Relaxed surfaces of Ge3I4Br2 (P-3m1)

Miller indices refer to the conventional cell with roughly a = 4.2 Å, c = 20.4 Å. A slab's termination, or an adsorbate's site, needn't be the most stable one. Unless it was free, the lattice is the bulk crystal's, which may come from another functional.

A (0001) slab (2 Br, 3 Ge and 4 I atoms), relaxed in r2SCAN+D4 with the first 3 atoms held:
9
Lattice="4.1718 0 0 -2.0859 3.6129 0 0 0 31.114" pbc="T T F"
I 0 0 14.251
Ge 0 2.409 16.039
Br 2.086 1.204 17.545
I 2.086 1.204 7.148
Ge 0 0 8.922
I 0 2.409 10.698
Br 0 2.409 20.69
Ge 2.086 1.204 22.205
I 0 0 23.991

A (01-18) slab (12 Br, 18 Ge and 24 I atoms), relaxed in r2SCAN+D4:
54
Lattice="4.1718 0 0 0 35.373 0 0 0 27.6867" pbc="T T F"
Br 0 7.483 7.494
I 2.086 31.767 7.484
Ge 2.086 5.281 8.084
Ge 0 29.469 8.307
I 0 3.35 8.431
I 0 20.212 8.459
I 2.086 27.548 8.78
Br 2.086 10.074 9.494
I 0 34.626 9.717
Ge 2.086 18.087 9.777
Ge 0 8.342 9.88
I 2.086 23.335 10.192
Ge 2.086 32.612 10.16
Br 0 16.602 10.571
I 2.086 6.066 10.692
Ge 0 21.443 10.914
I 0 30.42 10.89
Br 0 12.977 11.937
Br 2.086 19.437 11.891
I 2.086 2.11 12.122
I 0 26.428 12.421
Ge 2.086 10.955 12.643
Ge 0 35.368 12.791
I 0 8.996 13.215
I 2.086 33.342 13.309
Ge 2.086 24.293 13.381
Br 2.086 15.722 13.758
Br 0 22.603 13.929
Ge 0 14.032 14.306
I 0 4.983 14.378
I 2.086 29.329 14.472
Ge 2.086 2.957 14.896
Ge 0 27.37 15.044
I 2.086 11.897 15.265
I 0 0.842 15.564
Br 0 18.888 15.796
Br 2.086 25.348 15.75
I 2.086 7.905 16.797
Ge 2.086 16.882 16.773
I 0 32.259 16.995
Br 2.086 21.723 17.116
Ge 0 5.713 17.526
I 0 14.99 17.495
Ge 2.086 29.983 17.807
Ge 0 20.238 17.909
I 2.086 3.699 17.97
Br 0 28.251 18.193
I 0 10.777 18.907
I 2.086 18.113 19.228
I 2.086 34.975 19.255
Ge 2.086 8.856 19.38
Ge 0 33.044 19.602
I 0 6.558 20.202
Br 2.086 30.842 20.193

A (01-18) slab (18 Br, 27 Ge and 36 I atoms), relaxed in r2SCAN+D4:
81
Lattice="4.1718 0 0 0 35.373 0 0 0 33.9351" pbc="T T F"
Br 0 7.41 7.264
I 2.086 31.438 7.61
Ge 2.086 5.247 7.857
I 0 3.321 8.258
Ge 0 29.227 8.588
I 0 20.511 8.785
I 2.086 27.343 9.189
Br 2.086 10.054 9.28
Ge 0 8.284 9.688
I 0 34.45 9.656
Ge 2.086 18.261 9.838
Ge 2.086 32.458 10.243
I 2.086 6.08 10.471
Br 0 16.692 10.464
I 2.086 23.415 10.764
I 0 30.333 11.118
Ge 0 21.476 11.363
Br 0 12.932 11.568
I 2.086 2.042 11.901
Br 2.086 19.384 12.082
Ge 2.086 11.03 12.152
Ge 0 35.349 12.633
I 0 9.051 12.821
I 0 26.403 12.908
I 2.086 33.347 13.29
Br 2.086 15.792 13.604
Ge 2.086 24.337 13.839
I 0 5.017 14.085
Ge 0 13.964 14.14
Br 0 22.618 14.404
Ge 2.086 2.971 14.726
I 2.086 11.928 14.913
I 2.086 29.329 14.871
I 0 0.919 15.422
Br 0 18.684 15.572
Ge 0 27.36 15.618
Ge 2.086 16.886 16.174
I 2.086 7.948 16.326
Br 2.086 25.451 16.265
I 0 32.301 16.922
Ge 0 5.904 16.968
I 0 14.881 17.013
I 2.086 3.86 17.609
Br 2.086 21.73 17.67
Ge 2.086 30.296 17.761
Ge 0 19.821 18.318
Br 0 28.498 18.363
I 0 10.889 18.513
I 2.086 35.253 19.022
I 2.086 17.853 19.064
Ge 2.086 8.837 19.209
Br 0 24.563 19.531
I 0 6.791 19.85
Ge 0 33.218 19.795
Ge 2.086 22.845 20.096
Br 2.086 31.389 20.331
I 2.086 13.834 20.645
I 0 20.779 21.027
I 0 2.758 21.114
Ge 0 11.832 21.302
Ge 2.086 0.779 21.783
Br 2.086 27.798 21.854
I 2.086 9.766 22.034
Br 0 34.25 22.367
Ge 0 25.705 22.572
I 0 16.849 22.817
I 2.086 23.766 23.171
I 2.086 5.729 23.464
Br 0 30.489 23.471
Ge 2.086 14.723 23.693
Ge 2.086 28.921 24.097
Ge 0 3.525 24.247
I 0 12.732 24.279
Br 2.086 1.754 24.656
I 2.086 19.838 24.747
I 0 26.671 25.15
Ge 0 17.955 25.347
I 0 8.488 25.678
Ge 2.086 6.561 26.078
I 2.086 15.743 26.325
Br 0 4.398 26.671

A (12-31) slab (26 Br, 39 Ge and 52 I atoms), relaxed in r2SCAN+D4:
117
Lattice="11.0376 0 0 -3.942 20.4381 0 0 0 31.3428" pbc="T T F"
I -0.169 5.335 7
I 4.651 18.579 6.977
Br 2.287 11.76 7.284
Ge 0.029 0.007 7.554
Ge 2.28 7.075 7.555
I 2.461 1.636 7.656
Ge 4.692 13.317 7.68
I 7.251 14.93 7.738
Br 4.669 8.581 7.838
I 7.058 5.398 8.273
I 0.784 18.614 8.417
Br -1.442 11.767 8.525
Ge 9.404 6.91 8.685
Ge 3.138 20.104 8.651
Ge 0.826 13.172 8.759
Br 0.978 8.643 8.937
I 9.599 1.82 8.989
I 3.332 15.228 9.137
I 3.078 5.358 9.559
Br 5.388 11.9 9.568
I -3.205 18.809 9.636
Ge 5.462 7.198 9.795
Ge 3.276 0.187 9.928
Ge 8.069 13.403 9.876
I 5.465 1.966 10.497
Br 7.634 8.869 10.575
I -0.967 15.318 10.597
Br 1.418 12.006 10.923
I -0.96 5.581 11.012
I 3.887 18.892 11.055
Ge 10.285 0.371 11.59
Ge 1.621 7.493 11.8
Ge 3.917 13.748 11.79
I 1.556 2.052 11.88
Br 3.81 8.949 12.028
I 6.26 15.351 12.016
I 6.306 5.616 12.593
I -0.007 19.004 12.605
Ge 8.335 7.515 12.678
Br -2.208 12.036 12.67
Ge 6.19 0.349 12.842
Ge -0.275 13.607 12.833
I 8.721 2.154 13.219
Br 0.232 9.043 13.295
I 2.411 15.592 13.258
I 2.302 5.649 13.875
I 7.066 19.118 13.898
Br 4.511 12.261 14.006
Ge 4.709 7.638 14.245
Ge 2.364 0.493 14.269
Br 6.869 9.163 14.442
Ge 7.023 13.959 14.403
I 4.743 2.233 14.611
I -1.655 15.578 14.607
I 9.424 5.833 15.324
I 3.15 19.202 15.311
Br 0.807 12.356 15.436
Ge 9.461 0.547 15.671
Ge 0.882 7.632 15.678
Ge 3.06 13.9 15.665
Br 3.135 9.177 15.907
I 0.792 2.331 16.032
I 5.556 15.7 16.019
I 5.597 5.954 16.735
I -0.801 19.3 16.732
Ge 7.957 7.574 16.94
Br 8.11 12.37 16.9
Ge 5.52 0.602 17.074
Ge -0.767 13.895 17.098
Br -0.569 9.272 17.337
I 7.914 2.415 17.445
I 1.64 15.884 17.468
Br 3.71 12.49 18.048
I 1.531 5.941 18.085
I 6.259 19.379 18.124
Ge 1.694 0.746 18.501
Ge 4.217 7.926 18.51
I 3.949 2.529 18.738
Br 6.15 9.497 18.672
Ge 6.645 14.018 18.665
I -2.364 15.917 18.75
I 8.72 6.182 19.327
Br 0.132 12.584 19.314
Ge 2.321 14.04 19.543
I 2.386 19.48 19.463
Ge 0.025 7.785 19.553
Ge 8.637 0.724 19.753
I 0.055 2.641 20.288
I 4.902 15.952 20.331
Br 2.524 9.527 20.42
I 4.909 6.215 20.746
Br 7.345 12.664 20.768
I -1.523 19.567 20.846
Ge 4.607 0.908 21.415
Ge 6.91 8.13 21.467
Ge -1.52 14.335 21.548
I 7.147 2.724 21.706
Br -1.446 9.633 21.775
I 0.864 16.175 21.784
I 0.61 6.305 22.206
Br 2.964 12.89 22.406
I 5.381 19.712 22.353
Ge 3.116 8.361 22.584
Ge 0.804 1.429 22.692
Ge 5.576 14.623 22.658
Br 5.384 9.766 22.818
I 3.158 2.919 22.926
I 7.922 16.135 23.07
Br -0.727 12.952 23.505
I 7.729 6.603 23.605
Ge -0.75 8.216 23.663
I 1.481 19.897 23.687
Ge 7.855 1.088 23.789
Ge 1.662 14.458 23.787
Br 1.655 9.773 24.059
I 4.111 16.198 24.343
I 10.328 2.954 24.366

A (1 0 -1 12) slab (22 Br, 33 Ge and 44 I atoms), relaxed in r2SCAN+D4:
99
Lattice="4.1718 0 0 0 47.9113 0 0 0 35.022" pbc="T T F"
Br 2.086 2.477 6.846
I 0 18.785 6.769
I 2.086 15.626 8.406
Ge 0 2.493 8.538
Br 0 -0.005 8.723
Ge 2.086 18.37 8.696
I 0 12.169 10.034
I 2.086 35.409 10.185
I 0 31.865 10.563
Br 2.086 44.519 10.632
Ge 0 15.326 10.693
Ge 2.086 47.768 10.931
I 2.086 2.604 11.041
I 0 18.103 11.121
I 2.086 27.722 11.461
I 2.086 8.873 11.723
Ge 0 34.332 11.808
Ge 2.086 11.796 12.098
Br 0 41.65 12.336
Ge 0 44.283 12.411
I 2.086 14.854 12.702
I 0 24.376 12.666
Ge 2.086 30.85 12.709
I 0 47.506 12.935
Ge 0 27.181 13.446
I 0 5.563 13.517
Br 2.086 33.155 13.7
I 2.086 20.958 13.832
Ge 0 8.601 13.894
Br 2.086 38.339 14.1
I 0 11.527 14.29
Br 0 30.032 14.352
Ge 2.086 41.398 14.397
I 2.086 44.225 14.707
Ge 2.086 23.911 14.785
I 0 17.57 15.293
I 2.086 2.352 15.368
Br 2.086 26.537 15.414
Ge 2.086 5.331 15.649
Br 0 35.403 15.7
Ge 0 20.574 15.939
Ge 0 38.07 15.95
I 2.086 8.33 16.007
I 0 41.167 16.453
Br 0 23.28 16.62
I 2.086 14.323 16.867
Br 2.086 32.118 17.241
I 0 47.06 17.215
Ge 2.086 17.233 17.348
Ge 0 2.141 17.511
Ge 2.086 34.96 17.674
I 0 5.133 17.807
Br 2.086 20.075 17.781
I 2.086 37.87 18.155
Br 0 28.913 18.402
I 0 11.026 18.569
I 2.086 43.863 19.015
Ge 0 14.123 19.072
Ge 0 31.619 19.083
Br 0 16.79 19.322
Ge 2.086 46.862 19.373
Br 2.086 25.657 19.608
I 2.086 1.93 19.654
I 0 34.623 19.729
Ge 2.086 28.282 20.237
I 2.086 7.969 20.315
Ge 2.086 10.795 20.625
Br 0 22.161 20.669
I 0 40.666 20.732
Br 2.086 13.854 20.922
Ge 0 43.592 21.128
I 2.086 31.235 21.19
Br 2.086 19.038 21.322
I 0 46.63 21.505
Ge 0 25.012 21.576
I 0 4.687 22.087
Ge 2.086 21.343 22.313
I 2.086 37.34 22.32
I 0 27.818 22.356
Ge 0 7.91 22.611
Br 0 10.543 22.686
Ge 2.086 40.397 22.924
Ge 0 17.861 23.214
I 2.086 43.32 23.299
I 2.086 24.471 23.56
I 0 34.09 23.901
I 2.086 1.678 23.981
Ge 2.086 4.425 24.091
Ge 0 36.867 24.329
Br 2.086 7.674 24.39
I 0 20.328 24.459
I 2.086 16.784 24.837
I 0 40.024 24.988
Br 0 4.286 26.299
Ge 2.086 33.824 26.326
Ge 0 1.789 26.484
I 2.086 36.567 26.616
Br 2.086 1.805 28.176
I 0 33.409 28.253

A (11-23) slab (18 Br, 27 Ge and 36 I atoms), relaxed in r2SCAN+D4:
81
Lattice="7.2258 0 0 3.6129 21.3309 0 0 0 31.3075" pbc="T T F"
I 8.388 18.59 6.981
I 3.464 4.812 7.097
Br 2.409 11.289 7.166
Ge 4.573 12.66 7.579
Ge 3.627 20.172 7.693
Ge 5.853 6.306 7.877
I 2.423 0.546 8.063
I 7.282 14.475 8.05
Br 8.324 7.76 8.474
Br 5.786 10.757 8.623
I 7.066 4.03 8.928
I 4.74 17.944 8.886
Ge 8.31 12.33 9.291
Ge 7.224 19.634 9.29
Ge 2.226 5.757 9.438
I 3.584 13.784 9.949
I 9.692 21.266 9.943
Br 4.822 7.161 9.967
I 8.425 17.245 11.101
Br 2.561 9.946 11.192
I 3.637 3.209 11.264
Ge 4.592 11.267 11.63
Ge 3.616 18.893 11.699
Ge 5.849 4.827 11.908
I 7.273 13.298 12.131
I 6.018 20.587 12.153
Br 1.245 6.396 12.402
I 7.198 2.618 13.068
I 4.784 16.622 13.068
Br 5.839 9.368 13.201
Ge 2.238 4.415 13.643
Ge 8.289 11.197 13.616
Ge 7.23 18.303 13.555
I 3.589 12.606 13.989
I 9.668 19.977 14.117
Br 4.864 5.757 14.183
I 8.432 16.001 15.129
Br 2.605 8.789 15.218
I 3.56 1.843 15.289
Ge 4.763 10.21 15.509
Ge 3.613 17.659 15.654
Ge 6.076 3.778 15.799
I 7.279 12.145 16.018
Br 1.008 5.199 16.089
I 6.02 19.317 16.179
Br 5.975 8.231 17.125
I 4.783 15.342 17.191
I 7.25 1.382 17.318
Ge 2.55 2.79 17.692
Ge 8.6 9.573 17.665
Ge 7.221 17.015 17.752
Br 5 4.62 18.107
I 3.641 11.37 18.239
I 9.667 18.697 18.24
Br 2.368 7.592 18.906
I 3.566 0.689 19.177
I 8.434 14.732 19.154
Ge 4.989 9.16 19.399
Ge 3.609 16.426 19.609
Ge 6.246 2.721 19.678
I 7.201 10.779 20.043
Br 1.052 4.042 20.115
I 6.027 18.074 20.207
Br 6.016 6.826 21.34
I 7.255 0.204 21.358
I 4.759 14.052 21.364
Ge 8.612 8.231 21.87
Ge 2.528 1.658 22.016
Ge 7.228 15.684 22.017
I 3.773 9.958 22.38
I 9.711 17.375 22.422
Br 5.053 3.231 22.684
Br 2.515 6.228 22.833
I 8.416 13.441 23.244
I 7.169 20.843 23.257
Ge 4.985 7.682 23.43
Ge 3.599 15.147 23.615
Ge 6.266 1.328 23.728
Br 1.204 2.698 24.141
I 7.375 9.175 24.21
I 6.063 16.729 24.327

A (01-13) slab (8 Br, 12 Ge and 16 I atoms), relaxed in r2SCAN+D4:
36
Lattice="4.1718 0 0 -2.0859 23.0939 0 0 0 26.3856" pbc="T T F"
Br 2.086 10.837 7.424
I 2.086 15.027 7.418
Ge 0 12.543 7.485
I 2.086 19.425 7.79
Ge 0 21.33 8.293
I 0 0.665 8.585
I 0 4.841 9.107
Ge 2.086 6.72 9.649
Br 0 12.676 9.979
Br 0 8.92 10.084
Ge 2.086 14.891 10.164
I 0 16.867 10.449
I 0 20.994 11.026
Ge 0 0.242 11.342
I 2.086 2.203 11.84
I 2.086 6.292 12.352
Ge 0 8.722 12.589
Br 2.086 10.458 12.936
Br 2.086 14.331 13.449
Ge 0 16.067 13.797
I 2.086 18.498 14.034
I 2.086 22.586 14.546
Ge 2.086 1.454 15.044
I 0 3.795 15.359
I 0 7.923 15.936
Ge 2.086 9.898 16.222
Br 0 15.869 16.302
Br 0 12.114 16.407
Ge 2.086 18.069 16.737
I 0 19.948 17.278
I 2.086 1.031 17.8
Ge 0 3.46 18.093
I 2.086 5.364 18.595
Ge 0 12.247 18.901
I 2.086 9.762 18.968
Br 2.086 13.952 18.962

A (01-13) slab (12 Br, 18 Ge and 24 I atoms), relaxed in r2SCAN+D4:
54
Lattice="4.1718 0 0 -2.0859 23.0939 0 0 0 32.7662" pbc="T T F"
Br 2.086 10.932 7.338
Ge 0 12.631 7.485
I 2.086 15.105 7.56
I 2.086 19.334 7.867
Ge 0 21.263 8.285
I 0 0.584 8.5
I 0 4.813 8.979
Ge 2.086 6.712 9.475
Br 0 8.897 9.883
Br 0 12.643 9.986
Ge 2.086 14.835 10.3
I 0 16.811 10.645
I 0 20.996 11.032
Ge 0 0.21 11.288
I 2.086 2.213 11.718
I 2.086 6.334 12.189
Ge 0 8.721 12.408
Br 2.086 10.47 12.752
Br 2.086 14.368 13.581
Ge 0 16.121 13.897
I 2.086 18.464 13.99
I 2.086 22.686 14.427
Ge 2.086 1.638 14.802
I 0 3.85 15.08
I 0 8.025 15.691
Ge 2.086 10.031 15.994
Br 0 12.175 16.287
Br 0 16.006 16.479
Ge 2.086 18.15 16.772
I 0 20.156 17.075
I 2.086 1.237 17.687
Ge 0 3.449 17.964
I 2.086 5.494 18.34
I 2.086 9.717 18.776
Ge 0 12.059 18.869
Br 2.086 13.813 19.185
Br 2.086 17.711 20.014
Ge 0 19.46 20.358
I 2.086 21.847 20.577
I 0 2.874 21.048
Ge 2.086 4.877 21.478
I 0 7.185 21.734
I 0 11.37 22.121
Ge 2.086 13.346 22.466
Br 0 15.538 22.78
Br 0 19.283 22.883
Ge 2.086 21.469 23.291
I 2.086 0.274 23.788
I 2.086 4.502 24.266
Ge 0 6.918 24.481
I 2.086 8.847 24.899
I 2.086 13.076 25.206
Ge 0 15.55 25.281
Br 2.086 17.248 25.428

A (21-32) slab (18 Br, 27 Ge and 36 I atoms), relaxed in r2SCAN+D4:
81
Lattice="11.0376 0 0 -3.1536 20.5745 0 0 0 26.4962" pbc="T T F"
I -2.436 18.623 7.028
I 6.875 5.444 7.118
Br 2.314 11.468 7.416
Ge 4.76 12.978 7.909
Ge 0.052 20.316 7.93
Ge 9.441 6.92 8.126
I 7.292 14.607 8.313
I 5.651 1.339 8.417
I 3.132 5.109 8.416
I 4.766 18.417 8.389
Br -1.376 11.425 8.55
Br 0.754 8.226 8.836
Ge 7.11 19.796 8.981
Ge 0.874 12.694 9.07
Ge 5.423 6.473 9.164
I 10.108 4.665 9.494
Br 5.473 11.228 9.487
I 0.766 18.254 9.57
I 1.771 1.222 9.729
I 3.429 14.65 9.653
Br 8.138 8.111 9.907
Ge 8.123 12.802 10.197
Ge 3.299 20.017 10.289
Ge 1.589 6.454 10.428
Br 1.439 11.173 11.045
I 6.105 4.546 11.084
I 7.82 18.045 11.059
I 8.616 1.022 11.284
I -0.915 14.499 11.258
Br 3.589 7.851 11.461
Ge 4.073 12.707 11.961
Ge -0.762 19.773 11.986
Ge 8.638 6.278 12.1
I 6.297 14.302 12.545
I 3.919 17.802 12.623
I 4.723 0.764 12.687
I 2.333 4.201 12.819
Br -0.218 7.634 12.789
Br 8.689 10.876 12.812
Ge 0.083 12.439 13.219
Ge 6.307 19.487 13.248
Ge 4.647 5.96 13.278
Br 7.079 7.523 13.684
Br 4.949 10.765 13.707
I 2.397 14.198 13.677
I 0.007 17.635 13.809
I 0.812 0.597 13.873
I 9.471 4.097 13.951
Ge 7.13 12.122 14.396
Ge 0.658 5.693 14.535
Ge 2.339 19.201 14.511
Br 1.141 10.548 15.035
I 5.645 3.9 15.238
I 7.152 17.377 15.212
I 7.948 0.354 15.437
I -1.374 13.853 15.412
Br 3.291 7.226 15.451
Ge 3.141 11.945 16.068
Ge -1.722 18.957 16.207
Ge 7.645 5.597 16.299
Br 7.63 10.289 16.589
I 1.302 3.749 16.843
I 2.96 17.177 16.768
I 3.965 0.145 16.927
Br -0.743 7.171 17.009
I 5.66 13.735 17.002
Ge -0.692 11.926 17.332
Ge 3.856 5.705 17.427
Ge 5.504 19.177 17.515
Br 3.976 10.173 17.66
Br 6.106 6.974 17.946
I 1.598 13.291 18.08
I -0.92 17.06 18.08
I 7.849 20.557 18.107
I 8.476 3.792 18.184
Ge 6.327 11.479 18.37
Ge -0.03 5.421 18.588
Ge 1.525 18.658 18.566
Br 2.416 6.931 19.08
I 8.893 12.955 19.378
I 4.013 20.351 19.468

A (1 0 -1 11) slab (14 Br, 21 Ge and 28 I atoms), relaxed in r2SCAN+D4 with the first 27 atoms held:
63
Lattice="4.1718 0 0 2.0859 44.6684 0 0 0 28.5344" pbc="T T F"
I 2.086 9.57 12.137
Br 2.086 39.324 12.088
Ge 2.086 42.155 12.329
I 4.172 24.603 12.416
Ge 2.086 12.524 12.618
I 4.172 0.445 12.82
Ge 4.172 27.562 12.907
I 2.086 15.478 13.098
Br 4.172 30.393 13.147
Br 4.172 36.11 13.738
I 4.172 6.356 13.787
Ge 4.172 38.94 13.978
I 2.086 21.388 14.065
Ge 4.172 9.31 14.267
I 4.172 41.899 14.469
Ge 2.086 24.348 14.556
I 4.172 12.264 14.748
Br 2.086 27.178 14.797
I 2.086 3.141 15.436
Br 2.086 32.895 15.387
Ge 2.086 35.726 15.627
I 4.172 18.174 15.715
Ge 2.086 6.095 15.917
I 2.086 38.685 16.119
Ge 4.172 21.133 16.206
I 2.086 9.049 16.397
Br 4.172 23.964 16.446
Br 2.086 3.621 6.939
I 4.172 19.375 7.149
I 2.086 34.54 7.748
Ge 4.172 3.579 8.64
Br 4.172 1.047 8.688
I 2.086 16.22 8.804
Ge 2.086 18.98 9.082
I 4.172 31.253 9.095
Ge 4.172 33.978 9.631
I 4.172 12.843 10.502
Br 4.172 42.461 10.466
Ge 2.086 0.781 10.785
I 2.086 27.756 10.782
I 2.086 3.574 11.099
Ge 4.172 15.922 11.057
Ge 2.086 30.866 11.344
I 4.172 18.73 11.48
Br 2.086 33.432 11.746
Br 4.172 29.856 16.789
I 2.086 44.558 17.054
Ge 4.172 32.422 17.19
I 2.086 15.046 17.436
Ge 4.172 2.697 17.478
Ge 2.086 17.839 17.749
I 4.172 35.532 17.752
I 4.172 5.777 18.032
Br 2.086 20.827 18.068
Ge 2.086 29.309 18.903
I 2.086 32.035 19.439
Ge 4.172 44.308 19.453
I 2.086 2.399 19.73
Br 4.172 17.573 19.847
Ge 4.172 15.04 19.894
I 4.172 28.748 20.786
I 2.086 43.913 21.385
Br 2.086 14.998 21.595

A (0001) slab (2 Br, 3 Ge and 4 I atoms), relaxed in r2SCAN+D4:
9
Lattice="4.1718 0 0 -2.0859 3.6129 0 0 0 31.5373" pbc="T T F"
Br 0 2.409 7.137
Ge 2.086 1.204 8.655
I 0 0 10.443
I 2.086 1.204 13.994
Ge 0 0 15.769
I 0 2.409 17.543
I 0 0 21.095
Ge 0 2.409 22.882
Br 2.086 1.204 24.401
